Relaxed crystal structures

Rb3PbF6 (P21/c), relaxed in r2SCAN:
{"group": "P2_1/c", "cell": {"a": 6.602, "b": 6.91, "c": 11.381, "beta": 124.59}, "sites": [["Rb", "2a", 0, 0, 0], ["Rb", "4e", 0.2262, 0.0554, 0.7458], ["Pb", "2d", 0.5, 0, 0.5], ["F", "4e", 0.177, 0.1793, 0.4504], ["F", "4e", 0.2554, 0.7362, 0.4276], ["F", "4e", 0.3924, 0.058, 0.2772]]}

Rb24Pb7AsF48 (P1), relaxed in r2SCAN:
{"group": "P1", "cell": {"a": 13.15, "b": 12.931, "c": 12.856, "alpha": 63.36, "beta": 118.38, "gamma": 119.5}, "sites": [["Rb", "1a", 0, 0, 0], ["Rb", "1a", 0.4071, 0.413, 0.5125], ["Rb", "1a", 0.0201, 0.453, 0.0576], ["Rb", "1a", 0.4086, 0.4651, -0.0414], ["Rb", "1a", 0.8121, 0.58, 0.6217], ["Rb", "1a", 0.39, 0.6389, 0.6238], ["Rb", "1a", 0.6075, 0.8391, 0.8763], ["Rb", "1a", 0.0416, 0.7918, 0.8985], ["Rb", "1a", 0.6027, 0.8328, 0.4054], ["Rb", "1a", 0.0338, 0.3413, 0.8334], ["Rb", "1a", 0.7884, 0.0813, 0.6027], ["Rb", "1a", 0.3809, 0.5766, 0.1774], ["Rb", "1a", 0.0064, 0.5071, 0.502], ["Rb", "1a", 0.4098, -0.0856, 0.0072], ["Rb", "1a", 0.0021, -0.0466, 0.5566], ["Rb", "1a", 0.401, -0.0358, 0.4593], ["Rb", "1a", 0.8067, 0.0845, 0.121], ["Rb", "1a", 0.3727, 0.127, 0.1159], ["Rb", "1a", 0.6015, 0.3401, 0.3905], ["Rb", "1a", 0.0314, 0.2896, 0.3917], ["Rb", "1a", 0.5962, 0.3417, 0.8908], ["Rb", "1a", 0.0373, 0.8449, 0.3376], ["Rb", "1a", 0.8104, 0.5793, 0.1187], ["Rb", "1a", 0.3748, 0.075, 0.6746], ["As", "1a", 0.7118, 0.7035, 0.7639], ["Pb", "1a", 0.2044, 0.2105, 0.2554], ["Pb", "1a", 0.7076, 0.7137, 0.2552], ["Pb", "1a", 0.2115, 0.7093, 0.2599], ["Pb", "1a", 0.7017, 0.2126, 0.2498], ["Pb", "1a", 0.2068, 0.7075, 0.7577], ["Pb", "1a", 0.7059, 0.2095, 0.7581], ["Pb", "1a", 0.2011, 0.2091, 0.7529], ["F", "1a", 0.8392, 0.7782, 0.6823], ["F", "1a", 0.3568, 0.343, 0.1741], ["F", "1a", 0.5658, 0.1278, 0.3465], ["F", "1a", 0.05, 0.5767, 0.8342], ["F", "1a", 0.5802, 0.8149, 0.1825], ["F", "1a", 0.066, 0.7946, 0.1343], ["F", "1a", 0.8357, 0.6113, 0.3341], ["F", "1a", 0.362, 0.6286, 0.3899], ["F", "1a", 0.8052, 0.0781, 0.3863], ["F", "1a", 0.3633, 0.6875, 0.9351], ["F", "1a", 0.5797, 0.8614, 0.5918], ["F", "1a", 0.049, 0.2324, 0.0766], ["F", "1a", 0.5967, 0.5618, 0.3827], ["F", "1a", 0.0497, 0.532, 0.2739], ["F", "1a", 0.8198, 0.8662, 0.1307], ["F", "1a", 0.3684, 0.8887, 0.2344], ["F", "1a", 0.8256, 0.791, 0.8999], ["F", "1a", 0.205, 0.3748, 0.2784], ["F", "1a", 0.5889, 0.1066, 0.1106], ["F", "1a", 0.2118, 0.5453, 0.737], ["F", "1a", 0.5965, 0.616, 0.1092], ["F", "1a", 0.2107, 0.6876, 0.0936], ["F", "1a", 0.82, 0.8066, 0.4044], ["F", "1a", 0.2065, 0.7277, 0.4239], ["F", "1a", 0.8393, 0.3144, 0.1521], ["F", "1a", 0.3613, 0.8392, 0.681], ["F", "1a", 0.5988, 0.5982, 0.863], ["F", "1a", 0.0513, 0.0803, 0.3367], ["F", "1a", 0.5763, 0.3098, 0.6791], ["F", "1a", 0.0513, 0.2894, 0.6269], ["F", "1a", 0.8273, 0.0997, 0.8311], ["F", "1a", 0.3482, 0.1254, 0.8782], ["F", "1a", 0.7927, 0.5948, 0.8655], ["F", "1a", 0.3594, 0.1957, 0.4334], ["F", "1a", 0.5991, 0.3448, 0.1161], ["F", "1a", 0.0534, 0.7268, 0.5782], ["F", "1a", 0.5939, 0.0524, 0.8801], ["F", "1a", 0.0422, 0.029, 0.7722], ["F", "1a", 0.8163, 0.3585, 0.6305], ["F", "1a", 0.3609, 0.3888, 0.7324], ["F", "1a", 0.8172, 0.3306, 0.3776], ["F", "1a", 0.2021, 0.8717, 0.7753], ["F", "1a", 0.6146, 0.5894, 0.6626], ["F", "1a", 0.2051, 0.048, 0.2317], ["F", "1a", 0.5885, 0.1175, 0.6098], ["F", "1a", 0.2034, 0.1885, 0.5886], ["F", "1a", 0.8182, 0.3128, 0.8997], ["F", "1a", 0.2027, 0.2288, 0.9202]]}

Rb24Pb7BiF48 (P1), relaxed in r2SCAN:
{"group": "P1", "cell": {"a": 13.318, "b": 12.781, "c": 12.659, "alpha": 64.11, "beta": 117.56, "gamma": 118.43}, "sites": [["Rb", "1a", 0, 0, 0], ["Rb", "1a", 0.6188, 0.5967, 0.4976], ["Rb", "1a", -0.0066, 0.5388, -0.0623], ["Rb", "1a", 0.614, 0.5342, 0.0396], ["Rb", "1a", 0.9692, 0.7235, 0.6188], ["Rb", "1a", 0.42, 0.6666, 0.5963], ["Rb", "1a", 0.644, 0.8808, 0.896], ["Rb", "1a", 0.2037, 0.9117, 0.9024], ["Rb", "1a", 0.6407, 0.923, 0.33], ["Rb", "1a", 0.1797, 0.4257, 0.8688], ["Rb", "1a", 0.9658, 0.1534, 0.6554], ["Rb", "1a", 0.4323, 0.6749, 0.1333], ["Rb", "1a", 0.0006, 0.5019, 0.4966], ["Rb", "1a", 0.6164, 0.0956, 0.0028], ["Rb", "1a", -0.0135, 0.0438, 0.4352], ["Rb", "1a", 0.6115, 0.039, 0.5466], ["Rb", "1a", 0.9659, 0.2154, 0.112], ["Rb", "1a", 0.4281, 0.1583, 0.1211], ["Rb", "1a", 0.6427, 0.3783, 0.3841], ["Rb", "1a", 0.1818, 0.4332, 0.3512], ["Rb", "1a", 0.6353, 0.4152, 0.8225], ["Rb", "1a", 0.1803, 0.922, 0.364], ["Rb", "1a", 0.9761, 0.6548, 0.1495], ["Rb", "1a", 0.427, 0.1668, 0.6249], ["Bi", "1a", 0.7983, 0.7861, 0.7712], ["Pb", "1a", 0.3078, 0.2899, 0.2499], ["Pb", "1a", 0.8078, 0.7756, 0.2445], ["Pb", "1a", 0.3048, 0.7914, 0.2521], ["Pb", "1a", 0.8058, 0.2962, 0.2607], ["Pb", "1a", 0.3121, 0.7859, 0.7542], ["Pb", "1a", 0.8051, 0.2861, 0.7409], ["Pb", "1a", 0.2962, 0.2795, 0.7529], ["F", "1a", 0.9294, 0.9138, 0.6595], ["F", "1a", 0.4316, 0.3759, 0.1552], ["F", "1a", 0.6267, 0.1402, 0.3184], ["F", "1a", 0.1833, 0.7028, 0.8422], ["F", "1a", 0.6529, 0.8716, 0.123], ["F", "1a", 0.178, 0.8984, 0.1429], ["F", "1a", 0.9788, 0.7275, 0.4068], ["F", "1a", 0.4298, 0.6822, 0.3584], ["F", "1a", 0.9907, 0.264, 0.4301], ["F", "1a", 0.4084, 0.6705, 0.8962], ["F", "1a", 0.6582, 0.8187, 0.5796], ["F", "1a", 0.209, 0.4062, 0.1188], ["F", "1a", 0.6316, 0.6076, 0.2821], ["F", "1a", 0.1867, 0.6495, 0.3702], ["F", "1a", 0.9649, 0.9768, 0.219], ["F", "1a", 0.4183, 0.926, 0.1253], ["F", "1a", 0.7986, 0.973, 0.7622], ["F", "1a", 0.4015, 0.413, 0.3557], ["F", "1a", 0.8026, 0.1279, 0.2283], ["F", "1a", 0.2213, 0.6549, 0.6573], ["F", "1a", 0.8054, 0.7646, -0.0184], ["F", "1a", 0.2054, 0.6727, 0.123], ["F", "1a", 0.8056, 0.811, 0.4009], ["F", "1a", 0.3988, 0.8949, 0.3928], ["F", "1a", 0.9613, 0.4214, 0.1613], ["F", "1a", 0.4419, 0.8665, 0.6688], ["F", "1a", 0.6177, 0.6328, 0.8001], ["F", "1a", 0.1831, 0.2006, 0.3445], ["F", "1a", 0.6397, 0.3697, 0.6147], ["F", "1a", 0.179, 0.3785, 0.6645], ["F", "1a", 0.9801, 0.2235, 0.8919], ["F", "1a", 0.4186, 0.1846, 0.8467], ["F", "1a", 0.9808, 0.7606, 0.9101], ["F", "1a", 0.406, 0.1741, 0.3846], ["F", "1a", 0.6436, 0.3162, 0.0642], ["F", "1a", 0.2186, 0.9048, 0.6172], ["F", "1a", 0.6262, 0.1042, 0.7743], ["F", "1a", 0.1932, 0.1485, 0.8691], ["F", "1a", 0.9681, 0.4847, 0.7223], ["F", "1a", 0.3966, 0.4051, 0.6337], ["F", "1a", 0.8056, 0.5038, 0.2594], ["F", "1a", 0.4038, 0.9104, 0.859], ["F", "1a", 0.7968, 0.6302, 0.7278], ["F", "1a", 0.2131, 0.1635, 0.1477], ["F", "1a", 0.8102, 0.2752, 0.5462], ["F", "1a", 0.2025, 0.1626, 0.6401], ["F", "1a", 0.804, 0.3117, 0.9127], ["F", "1a", 0.3918, 0.3821, 0.8794]]}

Rb24Pb7GeF48 (P1), relaxed in r2SCAN:
{"group": "P1", "cell": {"a": 13.269, "b": 12.896, "c": 12.677, "alpha": 63.82, "beta": 117.74, "gamma": 118.75}, "sites": [["Rb", "1a", 0, 0, 0], ["Rb", "1a", 0.3593, 0.3881, 0.5073], ["Rb", "1a", -0.0036, 0.4422, 0.0626], ["Rb", "1a", 0.3851, 0.4501, -0.0419], ["Rb", "1a", 0.7713, 0.5391, 0.645], ["Rb", "1a", 0.3521, 0.6188, 0.6101], ["Rb", "1a", 0.5915, 0.8597, 0.8617], ["Rb", "1a", 0.0063, 0.7727, 0.8941], ["Rb", "1a", 0.5645, 0.8233, 0.3914], ["Rb", "1a", 0.0052, 0.3258, 0.8245], ["Rb", "1a", 0.799, 0.0725, 0.6388], ["Rb", "1a", 0.3461, 0.5593, 0.1808], ["Rb", "1a", -0.0244, 0.4913, 0.4895], ["Rb", "1a", 0.3896, -0.096, 0.0211], ["Rb", "1a", -0.0194, -0.0518, 0.5531], ["Rb", "1a", 0.3668, -0.0453, 0.4478], ["Rb", "1a", 0.8011, 0.0838, 0.1017], ["Rb", "1a", 0.3508, 0.1194, 0.1161], ["Rb", "1a", 0.559, 0.304, 0.4179], ["Rb", "1a", 0.0179, 0.2742, 0.3946], ["Rb", "1a", 0.562, 0.3306, 0.8657], ["Rb", "1a", 0.0176, 0.8378, 0.3333], ["Rb", "1a", 0.7996, 0.563, 0.1206], ["Rb", "1a", 0.3618, 0.0708, 0.6842], ["Ge", "1a", 0.679, 0.7002, 0.7513], ["Pb", "1a", 0.1809, 0.1978, 0.2443], ["Pb", "1a", 0.683, 0.6974, 0.2535], ["Pb", "1a", 0.1814, 0.7019, 0.2536], ["Pb", "1a", 0.6831, 0.1968, 0.2565], ["Pb", "1a", 0.1831, 0.6985, 0.7556], ["Pb", "1a", 0.6862, 0.2008, 0.7613], ["Pb", "1a", 0.1814, 0.1959, 0.759], ["F", "1a", 0.7846, 0.7742, 0.6649], ["F", "1a", 0.3692, 0.3478, 0.1887], ["F", "1a", 0.5563, 0.1163, 0.3469], ["F", "1a", 0.0432, 0.5794, 0.8307], ["F", "1a", 0.5595, 0.7859, 0.183], ["F", "1a", 0.0033, 0.7674, 0.1133], ["F", "1a", 0.8067, 0.6092, 0.3249], ["F", "1a", 0.3497, 0.6204, 0.3874], ["F", "1a", 0.7798, 0.0815, 0.399], ["F", "1a", 0.321, 0.6671, 0.9224], ["F", "1a", 0.5979, 0.8069, 0.6431], ["F", "1a", 0.012, 0.2407, 0.0581], ["F", "1a", 0.5838, 0.557, 0.3696], ["F", "1a", 0.0118, 0.5078, 0.2725], ["F", "1a", 0.7837, 0.8403, 0.1399], ["F", "1a", 0.3631, 0.8891, 0.2422], ["F", "1a", 0.7739, 0.8031, 0.8472], ["F", "1a", 0.1815, 0.3668, 0.2794], ["F", "1a", 0.5927, 0.0652, 0.1627], ["F", "1a", 0.1796, 0.5484, 0.7284], ["F", "1a", 0.5851, 0.6144, 0.1109], ["F", "1a", 0.185, 0.6824, 0.0728], ["F", "1a", 0.783, 0.7838, 0.3943], ["F", "1a", 0.177, 0.714, 0.4405], ["F", "1a", 0.8115, 0.2789, 0.1678], ["F", "1a", 0.3234, 0.8173, 0.6809], ["F", "1a", 0.5722, 0.6254, 0.8363], ["F", "1a", 0.008, 0.0585, 0.3247], ["F", "1a", 0.5506, 0.3161, 0.644], ["F", "1a", 0.0175, 0.2779, 0.6184], ["F", "1a", 0.811, 0.0733, 0.8628], ["F", "1a", 0.3505, 0.1191, 0.8916], ["F", "1a", 0.7592, 0.5935, 0.8595], ["F", "1a", 0.3316, 0.1559, 0.4415], ["F", "1a", 0.5873, 0.3121, 0.1124], ["F", "1a", 0.0439, 0.7299, 0.59], ["F", "1a", 0.5658, 0.0405, 0.8979], ["F", "1a", 0.0078, 0.002, 0.7697], ["F", "1a", 0.7977, 0.3524, 0.6152], ["F", "1a", 0.349, 0.3898, 0.7338], ["F", "1a", 0.7747, 0.3285, 0.3505], ["F", "1a", 0.1868, 0.8486, 0.783], ["F", "1a", 0.5839, 0.5976, 0.6542], ["F", "1a", 0.1831, 0.0116, 0.2291], ["F", "1a", 0.5689, 0.0652, 0.6304], ["F", "1a", 0.1792, 0.166, 0.5848], ["F", "1a", 0.7905, 0.3551, 0.8745], ["F", "1a", 0.1872, 0.2304, 0.9399]]}

Rb3PbF6 (P21/c), relaxed in HSE06:
{"group": "P2_1/c", "cell": {"a": 6.667, "b": 6.913, "c": 11.571, "beta": 124.85}, "sites": [["Rb", "2a", 0, 0, 0], ["Rb", "4e", 0.2287, 0.0505, 0.7463], ["Pb", "2d", 0.5, 0, 0.5], ["F", "4e", 0.1811, 0.1803, 0.4497], ["F", "4e", 0.2564, 0.7385, 0.4287], ["F", "4e", 0.3928, 0.056, 0.2806]]}

Rb24Pb7MnF48 (P-1), relaxed in r2SCAN:
{"group": "P-1", "cell": {"a": 12.859, "b": 12.986, "c": 13.021, "alpha": 91.56, "beta": 118.85, "gamma": 116.36}, "sites": [["Rb", "2i", 0.0127, 0.2509, 0.8029], ["Rb", "2i", 0.0748, 0.8121, 0.8093], ["Rb", "2i", 0.1891, 0.5896, 0.8216], ["Rb", "2i", 0.2241, 0.8347, 0.5881], ["Rb", "2i", 0.2364, 0.3597, 0.1705], ["Rb", "2i", 0.2481, 0.3905, 0.6097], ["Rb", "2i", 0.2674, 0.1447, 0.8373], ["Rb", "2i", 0.2766, 0.6531, 0.4079], ["Rb", "2i", 0.2779, 0.1285, 0.3932], ["Rb", "2i", 0.3106, 0.9097, 0.1793], ["Rb", "2i", 0.4304, 0.6865, 0.196], ["Rb", "2i", 0.4858, 0.2483, 0.1951], ["Pb", "1a", 0, 0, 0], ["Pb", "1b", 0, 0, 0.5], ["Pb", "1c", 0, 0.5, 0], ["Pb", "1d", 0.5, 0, 0], ["Pb", "1e", 0.5, 0.5, 0], ["Pb", "1f", 0.5, 0, 0.5], ["Pb", "1g", 0, 0.5, 0.5], ["Mn", "1h", 0.5, 0.5, 0.5], ["F", "2i", 0.0006, 0.6546, 0.6091], ["F", "2i", 0.0197, 0.4058, 0.1448], ["F", "2i", 0.0223, 0.9045, 0.3914], ["F", "2i", 0.0282, 0.6266, 0.3684], ["F", "2i", 0.0305, 0.841, 0.008], ["F", "2i", 0.0328, 0.0203, 0.8456], ["F", "2i", 0.0827, 0.9304, 0.6389], ["F", "2i", 0.1643, 0.4786, 0.9971], ["F", "2i", 0.177, 0.6685, 0.1571], ["F", "2i", 0.2024, 0.1473, 0.5764], ["F", "2i", 0.2232, 0.1365, 0.152], ["F", "2i", 0.2497, 0.6034, 0.6303], ["F", "2i", 0.2524, 0.9038, 0.3686], ["F", "2i", 0.2781, 0.367, 0.8449], ["F", "2i", 0.3179, 0.3817, 0.4255], ["F", "2i", 0.3255, 0.8314, 0.8414], ["F", "2i", 0.3367, 0.0215, 0.0048], ["F", "2i", 0.4508, 0.5725, 0.3828], ["F", "2i", 0.4646, 0.4723, 0.153], ["F", "2i", 0.4676, 0.6574, 0.9928], ["F", "2i", 0.4789, 0.8687, 0.6295], ["F", "2i", 0.4829, 0.589, 0.5936], ["F", "2i", 0.487, 0.1003, 0.8608], ["F", "2i", 0.4907, 0.8416, 0.3862]]}

Rb24Pb7SbF48 (P1), relaxed in r2SCAN:
{"group": "P1", "cell": {"a": 13.19, "b": 13.075, "c": 12.904, "alpha": 62.7, "beta": 119.26, "gamma": 119.28}, "sites": [["Rb", "1a", 0, 0, 0], ["Rb", "1a", 0.6026, 0.5756, 0.4911], ["Rb", "1a", 0.0133, 0.5242, -0.0418], ["Rb", "1a", 0.598, 0.5308, 0.0382], ["Rb", "1a", 0.9681, 0.7094, 0.6252], ["Rb", "1a", 0.4046, 0.6475, 0.6104], ["Rb", "1a", 0.6334, 0.8695, 0.8863], ["Rb", "1a", 0.2034, 0.9185, 0.8818], ["Rb", "1a", 0.635, 0.9195, 0.3476], ["Rb", "1a", 0.2004, 0.4217, 0.8752], ["Rb", "1a", 0.967, 0.1474, 0.6628], ["Rb", "1a", 0.4099, 0.6495, 0.1259], ["Rb", "1a", 0.0028, 0.4973, 0.4984], ["Rb", "1a", 0.6039, 0.0756, 0.0013], ["Rb", "1a", -0.0007, 0.033, 0.4558], ["Rb", "1a", 0.6022, 0.0377, 0.549], ["Rb", "1a", 0.9722, 0.2043, 0.1202], ["Rb", "1a", 0.4078, 0.1543, 0.1085], ["Rb", "1a", 0.6348, 0.3657, 0.3839], ["Rb", "1a", 0.1994, 0.4281, 0.3693], ["Rb", "1a", 0.6276, 0.414, 0.8247], ["Rb", "1a", 0.1947, 0.916, 0.3746], ["Rb", "1a", 0.9691, 0.646, 0.1428], ["Rb", "1a", 0.4018, 0.1436, 0.629], ["Sb", "1a", 0.7972, 0.7818, 0.7662], ["Pb", "1a", 0.304, 0.2803, 0.2538], ["Pb", "1a", 0.804, 0.7826, 0.2498], ["Pb", "1a", 0.3005, 0.7847, 0.2487], ["Pb", "1a", 0.8033, 0.2844, 0.2507], ["Pb", "1a", 0.3041, 0.7812, 0.7497], ["Pb", "1a", 0.8034, 0.2828, 0.7512], ["Pb", "1a", 0.2939, 0.2759, 0.7486], ["F", "1a", 0.9104, 0.8979, 0.6604], ["F", "1a", 0.4372, 0.3596, 0.1554], ["F", "1a", 0.6511, 0.1577, 0.3314], ["F", "1a", 0.178, 0.7017, 0.8543], ["F", "1a", 0.6513, 0.8602, 0.1213], ["F", "1a", 0.1599, 0.8774, 0.1466], ["F", "1a", 0.9584, 0.7123, 0.3946], ["F", "1a", 0.4363, 0.6864, 0.3573], ["F", "1a", 0.9649, 0.2617, 0.4255], ["F", "1a", 0.4143, 0.6581, 0.9045], ["F", "1a", 0.6627, 0.8159, 0.5986], ["F", "1a", 0.1956, 0.4053, 0.1013], ["F", "1a", 0.6483, 0.604, 0.2716], ["F", "1a", 0.1863, 0.6449, 0.3722], ["F", "1a", 0.9554, 0.9646, 0.2269], ["F", "1a", 0.4152, 0.9248, 0.1245], ["F", "1a", 0.7964, 0.9726, 0.763], ["F", "1a", 0.4135, 0.428, 0.3462], ["F", "1a", 0.7998, 0.1178, 0.2331], ["F", "1a", 0.1956, 0.6367, 0.6538], ["F", "1a", 0.8088, 0.763, 0.0843], ["F", "1a", 0.1975, 0.6501, 0.1398], ["F", "1a", 0.7954, 0.8039, 0.409], ["F", "1a", 0.4118, 0.8979, 0.3792], ["F", "1a", 0.9528, 0.4068, 0.1667], ["F", "1a", 0.4382, 0.8571, 0.6539], ["F", "1a", 0.6296, 0.6328, 0.8118], ["F", "1a", 0.1719, 0.2053, 0.3536], ["F", "1a", 0.654, 0.3653, 0.6254], ["F", "1a", 0.1641, 0.3787, 0.6593], ["F", "1a", 0.9662, 0.2203, 0.8875], ["F", "1a", 0.4305, 0.1795, 0.8489], ["F", "1a", 0.9726, 0.7337, 0.9009], ["F", "1a", 0.4151, 0.1595, 0.4102], ["F", "1a", 0.6493, 0.3064, 0.07], ["F", "1a", 0.1909, 0.9053, 0.6001], ["F", "1a", 0.6422, 0.1081, 0.7717], ["F", "1a", 0.1883, 0.1372, 0.8803], ["F", "1a", 0.9478, 0.4688, 0.7291], ["F", "1a", 0.4015, 0.4146, 0.6166], ["F", "1a", 0.8058, 0.4524, 0.2657], ["F", "1a", 0.4154, 0.922, 0.8519], ["F", "1a", 0.7779, 0.6508, 0.7081], ["F", "1a", 0.1958, 0.1365, 0.1567], ["F", "1a", 0.8105, 0.2735, 0.5834], ["F", "1a", 0.1807, 0.1334, 0.6468], ["F", "1a", 0.799, 0.3021, 0.9137], ["F", "1a", 0.406, 0.3832, 0.8838]]}

Rb24Pb7SnF48 (P-1), relaxed in r2SCAN:
{"group": "P-1", "cell": {"a": 12.866, "b": 13.087, "c": 13.094, "alpha": 119.54, "beta": 116.2, "gamma": 90.64}, "sites": [["Rb", "2i", 0.0812, 0.8231, 0.698], ["Rb", "2i", 0.1128, 0.3859, 0.2592], ["Rb", "2i", 0.1531, 0.8353, 0.2569], ["Rb", "2i", 0.1672, 0.4124, 0.7787], ["Rb", "2i", 0.1902, 0.1941, 0.9367], ["Rb", "2i", 0.2426, 0.8011, 0.0102], ["Rb", "2i", 0.2592, 0.1994, 0.4893], ["Rb", "2i", 0.3097, 0.803, 0.5597], ["Rb", "2i", 0.3348, 0.5878, 0.7198], ["Rb", "2i", 0.3484, 0.1671, 0.2425], ["Rb", "2i", 0.391, 0.6142, 0.2457], ["Rb", "2i", 0.4188, 0.1766, 0.8014], ["Pb", "1a", 0, 0, 0], ["Pb", "1b", 0, 0, 0.5], ["Pb", "1c", 0, 0.5, 0], ["Pb", "1d", 0.5, 0, 0], ["Pb", "1e", 0.5, 0.5, 0], ["Pb", "1f", 0.5, 0, 0.5], ["Pb", "1g", 0, 0.5, 0.5], ["Sn", "1h", 0.5, 0.5, 0.5], ["F", "2i", 0.0127, 0.8274, 0.0253], ["F", "2i", 0.0281, 0.0035, 0.3557], ["F", "2i", 0.0642, 0.3565, 0.9101], ["F", "2i", 0.0856, 0.8649, 0.4908], ["F", "2i", 0.0962, 0.6001, 0.9714], ["F", "2i", 0.1063, 0.6316, 0.7455], ["F", "2i", 0.1288, 0.3691, 0.5292], ["F", "2i", 0.1318, 0.1637, 0.241], ["F", "2i", 0.1486, 0.5743, 0.1971], ["F", "2i", 0.1567, 0.6167, 0.5102], ["F", "2i", 0.1591, 0.1399, 0.6656], ["F", "2i", 0.1784, 0.9971, 0.9741], ["F", "2i", 0.3216, 0.0023, 0.5256], ["F", "2i", 0.3407, 0.8604, 0.8345], ["F", "2i", 0.3437, 0.3847, 0.9916], ["F", "2i", 0.3595, 0.4279, 0.3122], ["F", "2i", 0.37, 0.8348, 0.2588], ["F", "2i", 0.3728, 0.6315, 0.9684], ["F", "2i", 0.3925, 0.3685, 0.7542], ["F", "2i", 0.4092, 0.4039, 0.5277], ["F", "2i", 0.4151, 0.1359, 0.011], ["F", "2i", 0.4351, 0.6356, 0.5789], ["F", "2i", 0.4726, 0.9968, 0.1448], ["F", "2i", 0.4839, 0.1707, 0.4718]]}

Rb24Pb7RuF48 (P-1), relaxed in r2SCAN:
{"group": "P-1", "cell": {"a": 12.795, "b": 12.926, "c": 13.171, "alpha": 60.9, "beta": 61.76, "gamma": 63.49}, "sites": [["Rb", "2i", 0.0786, 0.6362, 0.1729], ["Rb", "2i", 0.1238, 0.6448, 0.6048], ["Rb", "2i", 0.1411, 0.0805, 0.1709], ["Rb", "2i", 0.1408, 0.1236, 0.6074], ["Rb", "2i", 0.1989, 0.7586, 0.8123], ["Rb", "2i", 0.2475, 0.2963, 0.1992], ["Rb", "2i", 0.257, 0.2011, 0.8068], ["Rb", "2i", 0.2996, 0.7509, 0.201], ["Rb", "2i", 0.3614, 0.3698, 0.3941], ["Rb", "2i", 0.3643, 0.4245, 0.8271], ["Rb", "2i", 0.3698, 0.8762, 0.3871], ["Rb", "2i", 0.4238, 0.869, 0.8304], ["Pb", "1a", 0, 0, 0], ["Pb", "1b", 0, 0, 0.5], ["Pb", "1c", 0, 0.5, 0], ["Pb", "1d", 0.5, 0, 0], ["Pb", "1e", 0.5, 0.5, 0], ["Pb", "1f", 0.5, 0, 0.5], ["Pb", "1g", 0, 0.5, 0.5], ["Ru", "1h", 0.5, 0.5, 0.5], ["F", "2i", 0.0198, 0.3208, 0.1559], ["F", "2i", 0.0231, 0.1641, 0.0001], ["F", "2i", 0.0747, 0.8676, 0.1568], ["F", "2i", 0.0845, 0.4021, 0.3678], ["F", "2i", 0.1008, 0.9074, 0.6341], ["F", "2i", 0.105, 0.1385, 0.3944], ["F", "2i", 0.1274, 0.3499, 0.6097], ["F", "2i", 0.13, 0.4241, 0.8462], ["F", "2i", 0.1443, 0.6004, 0.393], ["F", "2i", 0.1465, 0.8733, 0.3921], ["F", "2i", 0.1646, 0.5219, 0.002], ["F", "2i", 0.1786, 0.9727, 0.8464], ["F", "2i", 0.3192, 0.9788, 0.0004], ["F", "2i", 0.3212, 0.5214, 0.1544], ["F", "2i", 0.3641, 0.8908, 0.6117], ["F", "2i", 0.3667, 0.0789, 0.1681], ["F", "2i", 0.3725, 0.1461, 0.3902], ["F", "2i", 0.3777, 0.6155, 0.5857], ["F", "2i", 0.3988, 0.3912, 0.5955], ["F", "2i", 0.4086, 0.1079, 0.6258], ["F", "2i", 0.4119, 0.5761, 0.3836], ["F", "2i", 0.4242, 0.6266, 0.8431], ["F", "2i", 0.4788, 0.1939, 0.8252], ["F", "2i", 0.4801, 0.337, 0.9964]]}
